Relaxed structures from a DFT study of an O vacancy holding one H in amorphous In-Ga-Zn oxide (In:Ga:Zn = 3:1:2)

They can include metastable forms and reference structures, such as a clean host or a free molecule. Learned potentials proposed many of the starting structures, and made any amorphous part.

A periodic cell (Ga12HIn36O95Zn24, charge +1), relaxed in r2SCAN:
168
Lattice="13.0138 0 0 0 13.0138 0 0 0 13.0138" pbc="T T T"
O 12.212 2.779 0.044
O 2.13 0.769 0.101
In 8.606 4.315 0.289
O 10.777 0.126 0.448
O 3.363 3.179 0.354
In 5.348 4.241 0.417
O 4.703 9.664 0.473
O 7.559 12.964 0.459
O 1.962 8.163 0.607
Zn 10.079 8.952 0.645
O 4.646 12.924 0.563
In 1.378 10.102 0.954
Zn 11.704 11.544 1.057
O 6.984 3.079 1.237
Ga 9.199 12.665 1.231
In 1.07 6.426 1.298
O 9.652 10.798 1.302
O 12.431 5.079 1.402
Zn 10.79 6.113 1.521
O 7.447 8.378 1.701
Zn 2.85 12.995 1.701
Ga 12.367 3.254 1.823
O 4.709 7.185 1.77
Zn 6.131 12.744 1.863
O 9.077 5.269 2.161
In 5.487 9.065 2.235
In 2.735 3.307 2.317
O 10.336 7.845 2.302
O 12.578 10.308 2.28
O 2.593 11.179 2.279
Zn 8.276 10.129 2.421
O 2.383 5.339 2.511
O 0.82 2.549 2.603
O 4.827 4.324 2.577
O 10.847 2.775 2.729
O 6.498 10.979 2.669
H 12.321 12.83 2.849
O 9.218 0.182 2.993
O 3.236 1.338 3.034
O 0.36 7.117 3.145
Ga 4.685 6.097 3.236
In 8.349 7.216 3.215
In 6.284 3.033 3.294
O 6.175 0.873 3.435
In 12.038 8.602 3.474
In 11.081 0.92 3.676
In 9.695 4.119 3.879
Zn 1.311 1.317 4.038
O 6.342 6.588 4.049
O 4.595 9.359 4.098
Zn 12.841 11.423 4.099
O 8.225 9.271 4.186
O 8.01 3.008 4.341
In 2.838 10.688 4.305
In 1.585 6.023 4.415
O 0.778 9.681 4.52
In 8.033 0.82 4.642
O 3.638 6.503 4.711
In 4.423 0.828 4.759
O 8.927 5.949 4.768
In 6.367 10.597 4.779
O 1.487 12.328 4.782
O 11.42 4.74 5.003
O 12.609 1.474 5.112
O 11.141 11.691 5.104
O 4.963 2.839 5.154
O 1.454 4.134 5.211
O 10.938 8.388 5.242
O 4.559 11.814 5.302
In 9.688 10.186 5.45
O 8.011 11.716 5.493
O 9.852 1.493 5.576
O 2.557 1.559 5.679
Zn 7.15 5.888 5.652
Zn 3.156 3.461 5.79
In 4.432 8.08 5.837
In 12.649 3.383 6.03
In 10.473 6.361 6.061
O 1.121 7.198 6.174
Ga 1.05 9.046 6.197
O 2.881 9.627 6.285
O 6.786 0.951 6.361
Ga 1.637 0.181 6.49
O 6.094 9.389 6.516
In 11.2 0.236 6.639
O 6.582 4.593 6.95
In 5.941 2.65 7.125
O 7.921 6.88 7.222
Zn 9.637 2.661 7.252
O 9.857 4.629 7.363
O 9.229 9.493 7.381
In 4.215 11.094 7.436
O 0.07 12.776 7.369
O 3.664 4.176 7.481
Ga 7.542 8.635 7.482
O 12.886 9.481 7.522
In 7.611 12.402 7.482
O 11.59 2.171 7.694
Ga 0.387 6.506 7.691
O 4.582 7.257 7.732
O 2.901 12.659 7.695
O 0.102 4.65 7.771
O 11.588 6.886 7.774
Zn 5.026 5.442 7.905
O 9.601 12.566 7.874
Zn 11.032 8.793 8.044
O 1.388 2.15 8.506
In 8.003 5.073 8.528
O 5.904 11.854 8.457
O 8.171 2.8 8.613
In 0.232 11.183 8.613
In 2.015 4.178 8.713
O 4.941 1.87 8.765
Zn 3.01 1.162 9.001
In 11.183 4.915 9.01
O 1.708 6.464 9.014
Zn 3.24 7.706 8.978
O 3.746 9.804 9.045
Ga 12.7 1.96 9.236
O 7.128 8.978 9.255
O 6.028 4.915 9.602
Zn 10.084 12.257 9.735
O 11.618 11.138 9.815
Zn 5.409 0.184 9.865
O 10.59 8.624 9.946
O 1.713 11.468 9.915
O 9.384 5.617 9.957
O 10.104 1.1 10.225
Ga 8.492 1.971 10.235
Zn 4.971 3.268 10.15
O 11.987 3.38 10.257
In 5.393 9.38 10.303
O 3.058 3.665 10.389
In 8.745 9.396 10.415
O 12.155 6.099 10.544
O 0.802 8.904 10.492
O 7.14 0.751 10.638
Ga 2.399 9.873 10.588
O 12.86 0.764 10.659
O 3.603 0.545 10.799
Zn 0.872 7.016 10.829
O 3.385 8.253 10.897
O 8.951 11.297 11.001
Zn 5.876 6.034 11.098
In 10.351 6.957 11.295
In 12.079 9.749 11.261
O 5.637 11.242 11.291
In 1.383 12.655 11.579
O 5.912 7.876 11.668
Zn 7.385 12.097 11.654
In 11.233 1.43 11.889
O 5.385 2.539 11.974
O 8.728 2.678 11.983
Zn 2.703 4.532 12.013
In 12.298 4.589 12.059
O 8.864 8.249 12.186
O 2.678 10.858 12.235
O 1.168 5.654 12.284
O 4.266 5.676 12.302
Ga 3.773 1.502 12.421
Zn 7.068 1.746 12.668
O 10.36 5.378 12.711
O 7.004 5.532 12.747
O 11.601 8.303 12.653
O 0.022 11.166 12.655
Ga 4.428 11.286 12.704
In 3.936 7.716 12.865
Zn 7.277 7.486 13.005

A periodic cell (Ga12HIn36O95Zn24, charge +1), relaxed in HSE06:
168
Lattice="13.0138 0 0 0 13.0138 0 0 0 13.0138" pbc="T T T"
O 12.178 2.804 0.037
O 2.144 0.752 0.071
O 3.358 3.17 0.346
In 8.588 4.335 0.297
In 5.333 4.235 0.423
O 10.796 0.112 0.476
O 4.685 9.657 0.494
O 7.575 12.972 0.472
O 1.957 8.151 0.611
Zn 10.059 8.951 0.644
O 4.651 12.904 0.565
In 1.386 10.088 0.958
Zn 11.711 11.518 1.071
O 6.96 3.093 1.243
Ga 9.21 12.665 1.248
In 1.069 6.412 1.295
O 9.644 10.8 1.317
O 12.418 5.09 1.396
Zn 10.775 6.117 1.508
O 7.437 8.371 1.718
Zn 2.855 12.978 1.676
Ga 12.355 3.272 1.815
O 4.705 7.194 1.781
Zn 6.144 12.735 1.867
O 9.074 5.271 2.165
In 5.479 9.065 2.245
In 2.714 3.299 2.291
O 10.334 7.847 2.301
O 12.587 10.286 2.29
O 2.58 11.168 2.281
Zn 8.263 10.123 2.432
O 2.358 5.314 2.498
O 0.806 2.545 2.574
O 4.82 4.317 2.582
O 10.847 2.789 2.734
O 6.489 10.969 2.687
H 12.293 12.84 2.88
O 9.222 0.196 3.004
O 3.21 1.337 3.009
O 0.378 7.112 3.143
Ga 4.724 6.096 3.235
In 8.354 7.218 3.227
In 6.274 3.019 3.284
O 6.167 0.871 3.444
In 12.051 8.584 3.463
In 11.073 0.951 3.685
In 9.681 4.122 3.87
Zn 1.285 1.315 4.02
O 6.38 6.542 4.035
O 4.592 9.369 4.102
Zn 12.822 11.406 4.129
O 8.231 9.265 4.192
O 8.008 3.004 4.305
In 2.828 10.684 4.304
In 1.616 6.029 4.402
O 0.786 9.675 4.529
In 8.038 0.83 4.645
In 4.377 0.817 4.709
O 3.655 6.529 4.684
O 8.952 5.962 4.78
In 6.355 10.603 4.789
O 1.484 12.319 4.769
O 11.415 4.704 4.99
O 12.607 1.483 5.112
O 4.945 2.799 5.141
O 11.128 11.654 5.142
O 1.446 4.149 5.196
O 10.957 8.365 5.218
O 4.548 11.828 5.297
In 9.685 10.157 5.449
O 7.992 11.712 5.498
O 9.864 1.485 5.572
O 2.537 1.547 5.66
Zn 7.171 5.87 5.664
Zn 3.132 3.443 5.792
In 4.408 8.099 5.843
In 12.658 3.379 6.024
In 10.537 6.338 6.024
O 1.139 7.201 6.166
Ga 1.05 9.047 6.204
O 2.879 9.642 6.287
O 6.892 1.009 6.401
Ga 1.627 0.164 6.47
O 6.083 9.385 6.507
In 11.188 0.225 6.642
O 6.592 4.55 6.95
In 5.898 2.64 7.085
Zn 9.661 2.673 7.275
O 7.8 6.861 7.269
O 0.062 12.749 7.34
O 9.875 4.653 7.356
O 9.225 9.438 7.352
In 4.209 11.109 7.447
O 3.659 4.186 7.463
Ga 7.518 8.629 7.489
O 12.897 9.485 7.533
In 7.627 12.411 7.473
O 11.603 2.151 7.694
Ga 0.411 6.489 7.672
O 11.615 6.876 7.746
O 4.54 7.244 7.708
O 2.888 12.658 7.681
O 0.119 4.642 7.753
Zn 5.047 5.442 7.889
O 9.606 12.557 7.893
Zn 11.034 8.766 8.042
O 5.904 11.896 8.421
O 1.392 2.162 8.518
In 8.006 5.062 8.533
In 0.219 11.191 8.613
O 4.939 1.892 8.743
O 8.255 2.84 8.676
In 2.026 4.177 8.703
Zn 3.007 1.156 8.993
In 11.18 4.947 9.002
O 1.704 6.455 9.012
Zn 3.24 7.701 8.988
O 3.765 9.814 9.053
Ga 12.705 1.989 9.244
O 7.129 9.033 9.255
O 6.029 4.931 9.6
Zn 5.44 0.228 9.84
Zn 10.086 12.258 9.757
O 9.391 5.663 9.929
O 10.585 8.646 9.943
O 11.649 11.169 9.859
O 1.7 11.456 9.912
Zn 4.972 3.281 10.141
O 11.999 3.419 10.231
O 10.121 1.091 10.303
Ga 8.527 1.99 10.277
In 5.397 9.379 10.314
O 3.064 3.699 10.376
In 8.743 9.398 10.42
O 12.135 6.114 10.547
O 0.813 8.898 10.509
O 7.158 0.769 10.648
Ga 2.405 9.87 10.585
O 12.9 0.795 10.672
O 3.631 0.55 10.78
Zn 0.862 7.003 10.822
O 3.398 8.259 10.899
O 8.942 11.288 11
Zn 5.869 6.025 11.118
In 10.342 6.973 11.289
In 12.096 9.747 11.258
O 5.659 11.212 11.313
In 1.388 12.63 11.575
O 5.903 7.877 11.667
Zn 7.39 12.111 11.658
In 11.294 1.378 11.924
O 5.373 2.544 11.975
O 8.692 2.717 12.006
Zn 2.699 4.535 12.012
In 12.268 4.599 12.046
O 8.851 8.249 12.176
O 2.688 10.852 12.226
O 1.144 5.636 12.286
O 4.259 5.679 12.329
Ga 3.776 1.498 12.401
O 11.575 8.327 12.636
Zn 7.064 1.759 12.676
O 10.339 5.394 12.7
O 0.04 11.153 12.669
Ga 4.436 11.272 12.702
O 6.986 5.535 12.768
In 3.935 7.719 12.872
Zn 7.264 7.495 13.009

A periodic cell (Ga12HIn36O95Zn24, charge -1), relaxed in r2SCAN:
168
Lattice="13.0138 0 0 0 13.0138 0 0 0 13.0138" pbc="T T T"
O 12.196 2.788 0.046
O 2.175 0.815 0.075
O 3.4 3.175 0.344
In 8.621 4.307 0.282
In 5.366 4.224 0.38
O 4.851 9.624 0.383
O 7.603 12.947 0.415
O 10.851 0.145 0.523
O 1.987 8.153 0.59
Zn 10.178 9.064 0.639
O 4.659 12.92 0.557
In 1.38 10.088 0.97
O 7.005 3.072 1.21
Ga 9.255 12.559 1.207
In 1.086 6.419 1.289
O 9.497 10.732 1.288
Zn 12.315 12.122 1.293
O 12.407 5.126 1.384
Zn 10.769 6.157 1.495
O 7.368 8.327 1.732
Zn 2.728 12.922 1.687
Ga 12.306 3.309 1.82
O 4.654 7.201 1.789
Zn 6.182 12.741 1.838
H 0.703 12.906 1.987
O 9.075 5.283 2.16
In 5.42 9.085 2.246
O 2.773 11.045 2.242
In 2.744 3.29 2.317
O 10.339 7.873 2.285
O 12.609 10.402 2.32
Zn 8.186 10.085 2.429
O 4.833 4.327 2.507
O 2.389 5.332 2.511
O 0.787 2.684 2.586
O 10.803 2.784 2.716
O 6.43 10.978 2.696
O 9.091 0.149 2.949
O 3.104 1.297 3.053
O 0.4 7.169 3.123
Ga 4.698 6.075 3.226
In 8.336 7.187 3.213
In 6.297 3.055 3.264
O 6.139 0.886 3.399
In 12.046 8.644 3.431
Zn 1.016 1.003 3.542
In 11.044 0.804 3.557
In 9.703 4.123 3.886
O 6.377 6.457 4.02
O 4.585 9.334 4.125
O 8.173 9.227 4.197
Zn 12.777 11.409 4.227
O 8.017 3.009 4.321
In 2.82 10.679 4.307
In 1.617 6.065 4.401
O 0.779 9.682 4.548
In 8.005 0.825 4.631
In 4.396 0.81 4.697
O 3.67 6.512 4.706
O 1.478 12.335 4.716
O 8.956 5.961 4.801
In 6.326 10.594 4.809
O 4.927 2.908 4.98
O 11.464 4.714 4.99
O 10.975 8.345 5.201
O 11.1 11.538 5.241
O 0.151 1.522 5.291
O 1.492 4.23 5.278
O 4.519 11.791 5.324
O 9.872 1.495 5.544
In 9.635 10.082 5.463
O 7.958 11.719 5.528
Zn 3.116 3.4 5.699
Zn 7.162 5.809 5.662
In 4.451 8.07 5.867
In 12.709 3.386 6.04
In 10.571 6.364 6.029
O 2.968 1.477 6.085
O 1.13 7.188 6.182
Ga 1.055 9.03 6.215
Ga 1.42 0.441 6.324
O 6.707 1.015 6.319
O 2.884 9.589 6.286
O 6.125 9.322 6.496
In 11.014 0.153 6.674
O 6.592 4.491 6.945
In 5.652 2.658 7.017
Zn 9.648 2.708 7.218
O 9.867 4.685 7.332
O 7.724 6.815 7.297
O 12.907 12.87 7.339
O 3.751 4.123 7.421
O 9.263 9.351 7.379
In 4.008 11.153 7.429
Ga 7.537 8.597 7.502
In 7.453 12.46 7.48
O 12.975 9.498 7.582
O 11.549 2.2 7.666
Ga 0.411 6.5 7.711
O 2.421 12.455 7.692
O 0.118 4.652 7.795
O 11.623 6.913 7.786
O 4.559 7.233 7.757
Zn 5.085 5.445 7.891
O 9.432 12.562 7.934
Zn 11.118 8.853 8.108
O 5.724 11.883 8.401
O 1.356 2.157 8.48
In 8.005 5.022 8.539
In 0.402 11.317 8.495
In 2.07 4.151 8.649
O 4.866 1.804 8.74
O 8.302 2.834 8.666
Zn 2.954 1.061 8.847
In 11.172 4.927 9.001
O 1.734 6.449 9.024
Zn 3.219 7.729 8.981
O 3.694 9.802 9.046
Ga 12.656 1.954 9.198
O 7.133 9.12 9.236
O 6.032 4.861 9.602
O 11.704 11.123 9.675
Zn 10.122 12.178 9.717
Zn 5.36 0.155 9.894
O 9.391 5.677 9.94
O 10.605 8.665 9.981
O 1.659 11.395 10.031
Zn 4.968 3.211 10.114
Ga 8.541 1.923 10.228
O 11.937 3.368 10.245
O 10.13 1.014 10.257
In 5.377 9.398 10.281
O 3.086 3.707 10.353
O 7.157 0.708 10.549
O 12.164 6.089 10.543
In 8.732 9.367 10.462
O 0.821 8.851 10.591
O 12.888 0.793 10.652
Ga 2.393 9.835 10.658
O 3.552 0.545 10.755
Zn 0.88 6.98 10.851
O 3.437 8.251 10.906
O 9.012 11.266 11.043
Zn 5.905 6.017 11.07
In 12.123 9.847 11.247
In 10.389 6.988 11.306
O 5.639 11.275 11.256
O 5.978 7.859 11.592
Zn 7.423 12.09 11.619
In 1.425 12.691 11.576
In 11.253 1.406 11.899
O 5.414 2.49 11.944
O 8.749 2.652 11.976
Zn 2.724 4.514 12.001
In 12.29 4.575 12.039
O 8.892 8.234 12.223
O 1.177 5.612 12.287
O 4.288 5.673 12.282
O 2.724 10.832 12.285
Ga 3.811 1.474 12.409
O 11.644 8.361 12.635
Zn 7.106 1.721 12.671
O 10.357 5.38 12.696
O 7.017 5.524 12.736
O 0.078 11.235 12.67
Ga 4.469 11.273 12.719
In 3.973 7.702 12.856
Zn 7.282 7.497 13.008

A periodic cell (Ga12HIn36O95Zn24, charge -1), relaxed in HSE06:
168
Lattice="13.0138 0 0 0 13.0138 0 0 0 13.0138" pbc="T T T"
O 2.182 0.802 0.041
O 12.147 2.813 0.032
O 3.391 3.17 0.346
In 8.598 4.332 0.29
In 5.345 4.224 0.396
O 4.822 9.623 0.41
O 7.602 12.958 0.425
O 10.857 0.119 0.532
O 1.977 8.143 0.595
Zn 10.157 9.065 0.641
O 4.657 12.909 0.555
In 1.393 10.079 0.973
O 6.977 3.091 1.223
Ga 9.248 12.56 1.215
In 1.081 6.407 1.288
O 9.472 10.735 1.289
Zn 12.318 12.084 1.306
O 12.394 5.134 1.375
Zn 10.756 6.162 1.484
O 7.359 8.319 1.748
Zn 2.696 12.922 1.68
Ga 12.291 3.319 1.807
O 4.649 7.209 1.798
Zn 6.178 12.734 1.847
H 0.741 12.871 1.972
O 9.076 5.284 2.161
O 2.762 11.034 2.249
In 2.72 3.287 2.299
O 10.342 7.877 2.286
In 5.412 9.084 2.256
O 12.618 10.361 2.314
Zn 8.171 10.077 2.437
O 0.773 2.672 2.544
O 4.824 4.326 2.519
O 2.365 5.314 2.498
O 10.799 2.794 2.71
O 6.421 10.968 2.712
O 9.08 0.168 2.946
O 3.093 1.309 3.04
O 0.412 7.16 3.125
Ga 4.734 6.077 3.225
In 8.342 7.184 3.22
In 6.283 3.043 3.264
O 6.132 0.882 3.413
In 12.062 8.628 3.433
In 11.044 0.8 3.519
Zn 0.987 1.019 3.557
In 9.695 4.113 3.873
O 6.41 6.422 4.011
O 4.58 9.346 4.129
O 8.185 9.215 4.198
Zn 12.764 11.417 4.243
O 8.014 3.006 4.291
In 2.812 10.684 4.309
In 1.65 6.075 4.388
In 8.017 0.837 4.633
O 0.774 9.688 4.56
In 4.369 0.808 4.669
O 3.688 6.539 4.682
O 1.487 12.334 4.715
O 8.976 5.955 4.796
In 6.312 10.599 4.819
O 4.931 2.886 4.981
O 11.453 4.673 4.992
O 10.982 8.309 5.184
O 0.21 1.548 5.326
O 1.5 4.245 5.254
O 11.087 11.48 5.278
O 4.516 11.802 5.325
O 9.882 1.482 5.549
In 9.633 10.041 5.461
O 7.942 11.71 5.525
Zn 3.107 3.387 5.717
Zn 7.186 5.783 5.665
In 4.428 8.092 5.869
In 12.731 3.39 6.038
In 10.6 6.331 6.005
O 2.989 1.464 6.086
O 1.148 7.2 6.172
Ga 1.052 9.041 6.222
Ga 1.437 0.426 6.325
O 6.79 1.051 6.348
O 2.881 9.61 6.29
O 6.127 9.304 6.478
In 11.017 0.132 6.653
In 5.655 2.646 6.995
O 6.603 4.464 6.952
Zn 9.68 2.698 7.25
O 9.883 4.689 7.338
O 7.672 6.794 7.314
O 12.909 12.803 7.281
O 3.742 4.139 7.418
O 9.251 9.309 7.359
In 4.006 11.172 7.441
Ga 7.519 8.576 7.503
In 7.476 12.461 7.462
O 12.974 9.495 7.595
O 11.573 2.17 7.67
Ga 0.434 6.489 7.685
O 4.526 7.22 7.728
O 2.437 12.471 7.702
O 0.142 4.647 7.777
O 11.645 6.891 7.755
Zn 5.104 5.443 7.883
O 9.445 12.57 7.937
Zn 11.111 8.808 8.093
O 5.739 11.912 8.372
O 1.366 2.172 8.497
In 8.011 5.016 8.545
In 0.366 11.314 8.512
In 2.08 4.157 8.648
O 4.877 1.833 8.725
O 8.357 2.86 8.712
Zn 2.965 1.072 8.845
In 11.172 4.959 8.996
O 1.727 6.451 9.019
Zn 3.228 7.723 8.987
O 3.719 9.81 9.052
Ga 12.67 1.991 9.209
O 7.128 9.103 9.238
O 6.04 4.884 9.605
O 11.715 11.164 9.737
Zn 10.111 12.197 9.731
Zn 5.387 0.19 9.869
O 9.398 5.714 9.915
O 10.6 8.679 9.967
O 1.656 11.388 10.015
Zn 4.967 3.231 10.111
O 11.958 3.412 10.22
O 10.127 1.02 10.334
Ga 8.552 1.948 10.271
O 3.09 3.744 10.347
In 5.383 9.395 10.292
In 8.732 9.369 10.444
O 12.144 6.108 10.547
O 7.16 0.734 10.571
O 0.828 8.853 10.601
Ga 2.4 9.834 10.65
O 3.579 0.549 10.74
O 12.918 0.818 10.658
Zn 0.871 6.974 10.84
O 3.44 8.254 10.905
O 8.973 11.261 11.01
Zn 5.894 6.013 11.097
In 12.137 9.842 11.249
In 10.376 7.007 11.298
O 5.649 11.246 11.273
O 5.957 7.865 11.603
Zn 7.413 12.106 11.626
In 1.435 12.668 11.566
In 11.311 1.352 11.927
O 5.395 2.504 11.952
O 8.692 2.705 11.992
Zn 2.716 4.516 12.009
In 12.258 4.59 12.029
O 8.875 8.243 12.2
O 1.152 5.601 12.287
O 4.276 5.679 12.31
O 2.732 10.828 12.269
Ga 3.815 1.467 12.399
O 11.611 8.38 12.612
Zn 7.09 1.739 12.684
O 10.334 5.4 12.684
O 0.101 11.219 12.672
Ga 4.469 11.267 12.718
O 6.994 5.533 12.762
In 3.965 7.709 12.864
Zn 7.271 7.515 13.008

A periodic cell (Ga12HIn36O95Zn24, charge +1), relaxed in r2SCAN:
168
Lattice="13.0138 0 0 0 13.0138 0 0 0 13.0138" pbc="T T T"
O 12.244 2.816 0.031
O 2.135 0.772 0.101
O 3.361 3.182 0.343
In 8.627 4.308 0.311
In 5.357 4.239 0.404
O 10.77 0.179 0.511
O 4.683 9.683 0.484
O 7.589 12.961 0.513
O 1.97 8.185 0.583
Zn 10.083 8.957 0.646
O 4.651 12.936 0.579
In 1.396 10.123 0.923
Zn 11.709 11.558 1.028
O 6.995 3.078 1.231
In 1.09 6.468 1.302
O 9.65 10.785 1.326
Ga 9.207 12.645 1.322
O 12.445 5.152 1.392
Zn 10.787 6.149 1.524
O 7.445 8.342 1.702
Zn 2.848 13.011 1.71
Ga 12.399 3.348 1.795
O 4.688 7.189 1.78
Zn 6.129 12.724 1.877
O 9.108 5.253 2.18
In 5.489 9.057 2.231
O 12.591 10.316 2.242
In 2.749 3.321 2.308
O 10.326 7.867 2.324
O 2.583 11.188 2.279
Zn 8.28 10.063 2.437
O 2.387 5.356 2.511
O 0.818 2.58 2.599
O 4.814 4.305 2.557
O 10.878 2.783 2.656
O 6.513 10.957 2.672
O 3.248 1.355 3.04
O 9.402 0.079 3.113
In 11.524 0.849 3.161
Ga 4.668 6.078 3.228
In 8.324 7.135 3.207
O 0.384 7.161 3.157
In 6.279 3.027 3.284
O 6.218 0.863 3.435
In 12.035 8.631 3.488
In 9.738 4.061 3.895
Zn 12.919 11.515 3.901
O 6.355 6.475 4.009
Zn 1.347 1.355 4.059
O 4.592 9.347 4.098
O 8.141 9.177 4.196
O 8.02 3.003 4.289
In 2.845 10.688 4.304
H 10.392 11.952 4.293
In 1.582 6.026 4.419
O 0.704 9.743 4.535
In 8.119 0.854 4.632
O 3.641 6.495 4.717
O 1.525 12.349 4.736
In 4.457 0.826 4.757
O 8.937 5.907 4.791
In 6.347 10.598 4.781
O 11.455 4.727 4.991
O 10.981 11.534 4.966
O 12.579 1.495 5.079
O 4.98 2.838 5.148
O 1.472 4.13 5.2
O 10.928 8.348 5.265
O 4.562 11.811 5.298
In 9.556 9.983 5.535
O 8.037 11.648 5.487
Zn 7.143 5.824 5.642
O 2.577 1.558 5.693
O 9.749 1.591 5.746
Zn 3.179 3.465 5.785
In 4.38 8.088 5.851
In 12.671 3.378 6.042
In 10.51 6.322 6.048
O 1.119 7.223 6.168
Ga 1.015 9.075 6.192
O 6.781 0.909 6.319
O 2.852 9.639 6.273
Ga 1.655 0.156 6.469
In 11.212 0.363 6.535
O 6.029 9.423 6.553
O 6.585 4.545 6.96
In 5.962 2.606 7.125
O 7.78 6.856 7.234
O 0.035 12.689 7.213
Zn 9.615 2.697 7.336
O 9.849 4.662 7.389
In 4.264 11.1 7.441
O 3.665 4.17 7.483
Ga 7.426 8.596 7.537
O 9.163 9.4 7.483
O 12.859 9.488 7.531
In 7.673 12.402 7.454
O 11.623 2.197 7.717
Ga 0.419 6.507 7.692
O 4.576 7.254 7.733
O 2.902 12.638 7.689
O 0.129 4.654 7.774
O 11.612 6.871 7.771
O 9.689 12.48 7.8
Zn 5.034 5.434 7.887
Zn 11.05 8.758 8.072
O 1.388 2.121 8.537
In 7.982 5.091 8.55
O 5.959 11.878 8.456
In 0.198 11.216 8.597
O 8.147 2.829 8.68
In 2.024 4.156 8.716
O 4.954 1.855 8.771
Zn 3.02 1.133 9.007
In 11.185 4.954 9.017
O 1.727 6.468 9.022
Zn 3.257 7.712 8.996
O 3.757 9.835 9.052
Ga 12.692 1.99 9.271
O 7.082 8.936 9.313
O 6.014 4.93 9.608
Zn 10.104 12.276 9.692
O 11.626 11.157 9.843
Zn 5.444 0.181 9.882
O 1.681 11.505 9.903
O 9.377 5.655 9.963
O 10.609 8.633 9.96
Zn 4.981 3.265 10.145
O 10.102 1.112 10.2
Ga 8.492 1.977 10.275
O 11.968 3.417 10.266
O 3.066 3.656 10.394
In 5.374 9.394 10.363
In 8.755 9.415 10.369
O 12.158 6.138 10.547
O 0.815 8.919 10.484
Ga 2.397 9.911 10.56
O 7.143 0.774 10.72
O 12.821 0.799 10.697
O 3.626 0.538 10.805
Zn 0.89 7.033 10.827
O 3.395 8.286 10.9
O 8.942 11.318 10.945
Zn 5.873 6.043 11.104
In 10.344 6.975 11.311
In 12.089 9.748 11.261
O 5.654 11.262 11.317
In 1.353 12.682 11.578
O 5.897 7.874 11.71
Zn 7.415 12.095 11.699
In 11.168 1.491 11.911
O 5.398 2.549 11.978
O 8.82 2.643 12.036
Zn 2.704 4.537 12.009
In 12.31 4.628 12.049
O 8.864 8.288 12.173
O 2.678 10.885 12.214
O 1.184 5.677 12.283
O 4.269 5.678 12.306
Ga 3.777 1.509 12.417
O 0.02 11.182 12.64
Zn 7.082 1.739 12.692
O 10.363 5.395 12.72
O 7.026 5.521 12.742
O 11.608 8.31 12.665
Ga 4.421 11.308 12.711
In 3.94 7.719 12.867
Zn 7.303 7.478 12.993
